Relaxed structures: P3121 Te(10-10) on R3m GeTe(11-20)

3 cells of Te(10-10) on 3 of GeTe(11-20), with [1-213] along [1-100]; the film is strained by +2.0% and −4.3% in the plane and +1.6% along its normal. The learned potential PET-MAD placed the film on the substrate, for up to three pairs of terminations. DFT then relaxed up to 6 Å on each side of the interface, with the rest of the substrate held and the rest of the film rigid, and the same atoms of each slab alone.

The interface (Ge33Te87), relaxed in r2SCAN+rVV10:
120
Lattice="-4.0385 6.0019 0 -8.92 -6.0019 0 0 0 60.48" pbc="T T F"
Te -9.135 -3.241 7.496
Te -8.854 2.761 7.496
Te -4.534 2.761 7.496
Ge -8.939 0.068 7.766
Ge -4.619 0.068 7.766
Ge -0.3 0.068 7.766
Ge -6.84 -3.065 9.377
Ge -6.559 2.937 9.377
Ge -2.24 2.937 9.377
Te -11.156 -0.219 9.57
Te -6.836 -0.219 9.57
Te -2.517 -0.219 9.57
Te -9.098 -3.207 11.763
Te -4.778 -3.207 11.763
Ge -8.726 0.078 11.842
Ge -4.406 0.078 11.842
Ge -0.087 0.078 11.842
Te -4.497 2.795 11.763
Ge -6.639 -3.014 13.827
Te -11.106 -0.207 13.827
Te -6.787 -0.207 13.827
Te -2.467 -0.207 13.827
Ge -6.358 2.988 13.827
Ge -2.038 2.988 13.827
Te -9.087 -3.208 15.915
Te -4.768 -3.208 15.915
Ge -8.658 -0.013 15.915
Ge -4.338 -0.013 15.915
Ge -0.019 -0.013 15.915
Te -4.487 2.794 15.915
Ge -6.639 -3.014 18.003
Te -11.106 -0.207 18.003
Te -6.787 -0.207 18.003
Te -2.467 -0.207 18.003
Ge -6.358 2.988 18.003
Ge -2.038 2.988 18.003
Te -9.087 -3.208 20.091
Te -4.768 -3.208 20.091
Ge -8.658 -0.013 20.091
Ge -4.338 -0.013 20.091
Ge -0.019 -0.013 20.091
Te -4.487 2.794 20.091
Ge -6.639 -3.014 22.18
Te -11.106 -0.207 22.18
Te -6.787 -0.207 22.18
Te -2.467 -0.207 22.18
Ge -6.358 2.988 22.18
Ge -2.038 2.988 22.18
Te -4.785 -3.201 24.223
Ge -8.738 0.062 24.156
Ge -4.383 0.098 24.19
Ge -0.092 0.086 24.173
Te -4.461 2.806 24.214
Te -9.122 -3.202 24.268
Te -6.893 -0.176 26.335
Ge -6.785 -3.01 26.415
Te -11.173 -0.182 26.457
Te -2.492 -0.169 26.486
Ge -6.512 2.987 26.498
Ge -2.224 2.969 26.6
Te -4.748 -3.145 28.244
Ge -8.918 0.17 28.208
Ge -4.652 0.141 28.271
Ge -0.266 0.13 28.345
Te -9.096 -3.202 28.45
Te -4.591 2.804 28.47
Te -11.21 -2.38 31.099
Te -3.938 -0.453 31.229
Te -9.716 1.471 31.382
Te -1.39 0.49 32.135
Te -7.139 2.421 32.215
Te -8.738 -1.522 32.256
Te -4.229 4.079 33.11
Te -7.566 -3.957 33.342
Te -5.898 0.077 33.265
Te -4.771 -2.695 35.076
Te -10.449 -0.714 35.057
Te -3.142 1.314 35.056
Te -9.527 -3.782 36.055
Te -7.9 0.22 36.055
Te -6.273 4.221 36.055
Te -6.649 -2.098 37.109
Te -12.315 -0.097 37.109
Te -5.022 1.903 37.109
Te -3.936 -0.712 38.991
Te -9.601 1.289 38.991
Te -2.309 3.289 38.991
Te -8.713 -1.781 39.984
Te -1.421 0.22 39.984
Te -7.086 2.22 39.984
Te -7.463 -4.099 41.037
Te -5.836 -0.097 41.037
Te -4.209 3.904 41.037
Te -4.749 -2.713 42.92
Te -10.415 -0.712 42.92
Te -3.122 1.289 42.92
Te -9.527 -3.782 43.912
Te -7.9 0.22 43.912
Te -6.273 4.221 43.912
Te -6.649 -2.098 44.966
Te -12.315 -0.097 44.966
Te -5.022 1.903 44.966
Te -3.936 -0.712 46.848
Te -9.601 1.289 46.848
Te -2.309 3.289 46.848
Te -8.713 -1.781 47.84
Te -1.421 0.22 47.84
Te -7.086 2.22 47.84
Te -7.476 -4.157 48.861
Te -5.849 -0.156 48.861
Te -4.222 3.845 48.861
Te -4.687 -3.014 50.849
Te -10.353 -1.014 50.849
Te -3.06 0.987 50.849
Te -9.472 -4.148 51.951
Te -7.845 -0.147 51.951
Te -6.217 3.855 51.951
Te -6.584 -2.477 52.857
Te -12.249 -0.476 52.857
Te -4.957 1.525 52.857

The strained slab of P3121 Te(10-10) alone (Te54), relaxed in r2SCAN+rVV10:
54
Lattice="-4.0385 6.0019 0 -8.92 -6.0019 0 0 0 35.84" pbc="T T F"
Te -11.275 -2.479 7.161
Te -3.982 -0.479 7.162
Te -9.647 1.522 7.162
Te -8.755 -1.572 8.102
Te -1.462 0.429 8.101
Te -7.127 2.43 8.101
Te -7.51 -3.967 9.135
Te -5.883 0.034 9.135
Te -4.256 4.036 9.135
Te -4.762 -2.786 11.013
Te -10.428 -0.785 11.014
Te -3.135 1.216 11.014
Te -9.516 -3.906 12.008
Te -7.889 0.095 12.008
Te -6.262 4.096 12.008
Te -6.639 -2.223 13.062
Te -12.304 -0.222 13.062
Te -5.011 1.779 13.062
Te -3.925 -0.837 14.944
Te -9.591 1.164 14.944
Te -2.298 3.164 14.944
Te -8.703 -1.906 15.936
Te -1.41 0.095 15.936
Te -7.075 2.096 15.936
Te -7.452 -4.223 16.99
Te -5.825 -0.222 16.99
Te -4.198 3.779 16.99
Te -4.739 -2.838 18.872
Te -10.404 -0.837 18.872
Te -3.111 1.164 18.872
Te -9.516 -3.906 19.865
Te -7.889 0.095 19.865
Te -6.262 4.096 19.865
Te -6.639 -2.223 20.919
Te -12.304 -0.222 20.919
Te -5.011 1.779 20.919
Te -3.925 -0.837 22.801
Te -9.591 1.164 22.801
Te -2.298 3.164 22.801
Te -8.703 -1.906 23.793
Te -1.41 0.095 23.793
Te -7.075 2.096 23.793
Te -7.466 -4.282 24.813
Te -5.838 -0.281 24.813
Te -4.211 3.72 24.813
Te -4.676 -3.139 26.801
Te -10.342 -1.138 26.801
Te -3.049 0.862 26.801
Te -9.461 -4.273 27.904
Te -7.834 -0.271 27.904
Te -6.206 3.73 27.904
Te -6.573 -2.601 28.81
Te -12.238 -0.601 28.81
Te -4.946 1.4 28.81
